Relaxed structures: Au(111) on Mo-ended MoC(0001) (tungsten carbide structure)

The metal film is strained to fit the substrate, and the learned potential PET-MAD placed it. DFT then relaxed the substrate's upper half and the film's two nearest planes, with the rest of the film rigid.

The strained film alone (28 Au atoms), relaxed in r2SCAN+rVV10:
28
Lattice="-7.2649 2.5166 0 -5.8119 -5.0333 0 0 0 27.3528" pbc="T T F"
Au -7.245 -4.237 14.414
Au -4.339 0.885 14.401
Au -8.656 -1.687 14.516
Au -5.805 -1.658 14.544
Au -2.952 -1.664 14.46
Au -11.589 -1.667 14.62
Au -7.284 0.84 14.573
Au -4.752 -2.556 17.017
Au -9.808 -1.876 17.035
Au -2.044 -1.47 17.045
Au -7.092 -0.781 16.988
Au -6.673 2.115 17.04
Au -7.505 -3.609 17.061
Au -4.379 0.272 17.063
Au -5.818 -3.901 19.38
Au -10.8 -3.182 19.38
Au -8.101 -2.103 19.38
Au -5.403 -1.024 19.38
Au -10.384 -0.305 19.38
Au -2.704 0.054 19.38
Au -7.686 0.773 19.38
Au -9.139 -3.421 21.747
Au -6.44 -2.343 21.747
Au -11.422 -1.624 21.747
Au -3.742 -1.264 21.747
Au -8.724 -0.545 21.747
Au -1.044 -0.186 21.747
Au -6.025 0.533 21.747

The substrate's slab alone (21 C and 21 Mo atoms), relaxed in r2SCAN+rVV10:
42
Lattice="-7.2649 2.5166 0 -5.8119 -5.0333 0 0 0 27.3528" pbc="T T F"
C -7.264 -4.193 5.5
C -11.623 -1.677 5.5
C -8.717 -1.677 5.5
C -5.811 -1.677 5.5
C -2.905 -1.677 5.5
C -7.264 0.84 5.5
C -4.358 0.84 5.5
Mo -5.812 -5.032 6.581
Mo -10.171 -2.516 6.581
Mo -7.265 -2.516 6.581
Mo -4.359 -2.516 6.581
Mo -8.718 0.001 6.581
Mo -5.812 0.001 6.581
Mo -2.906 0.001 6.581
C -7.265 -4.194 8.069
C -11.624 -1.678 8.069
C -8.718 -1.678 8.069
C -5.812 -1.678 8.069
C -2.906 -1.678 8.069
C -7.265 0.839 8.069
C -4.359 0.839 8.069
Mo -10.171 -2.516 9.434
Mo -7.265 -2.516 9.434
Mo -4.359 -2.516 9.434
Mo -8.718 0 9.434
Mo -5.812 0 9.434
Mo -2.906 0 9.434
Mo 0 0 9.434
C -7.266 -4.194 10.896
C -11.624 -1.677 10.896
C -8.719 -1.678 10.896
C -5.812 -1.677 10.896
C -2.907 -1.677 10.896
C -7.266 0.839 10.896
C -4.359 0.839 10.896
Mo -10.171 -2.516 12.217
Mo -7.265 -2.516 12.217
Mo -4.359 -2.516 12.217
Mo -8.718 0.001 12.217
Mo -5.812 0.001 12.217
Mo -2.906 0.001 12.217
Mo 0 0.001 12.217

The strained film alone (28 Au atoms), relaxed in r2SCAN+rVV10:
28
Lattice="-7.2649 2.5166 0 -5.8119 -5.0333 0 0 0 27.3528" pbc="T T F"
Au -9.687 -3.444 14.547
Au -6.988 -2.365 14.547
Au -11.97 -1.646 14.547
Au -4.29 -1.287 14.547
Au -9.272 -0.568 14.547
Au -1.592 -0.208 14.547
Au -6.573 0.511 14.547
Au -8.028 -3.688 16.942
Au -5.33 -2.609 16.942
Au -10.311 -1.89 16.942
Au -2.631 -1.53 16.942
Au -7.613 -0.811 16.942
Au -4.915 0.267 16.942
Au -7.198 2.065 16.942
Au -6.364 -3.943 19.27
Au -3.665 -2.864 19.27
Au -8.647 -2.145 19.27
Au -5.949 -1.067 19.27
Au -3.25 0.012 19.27
Au -8.232 0.731 19.27
Au -5.533 1.81 19.27
Au -9.685 -3.463 21.637
Au -6.986 -2.385 21.637
Au -11.968 -1.666 21.637
Au -4.288 -1.306 21.637
Au -9.27 -0.587 21.637
Au -1.59 -0.228 21.637
Au -6.571 0.491 21.637
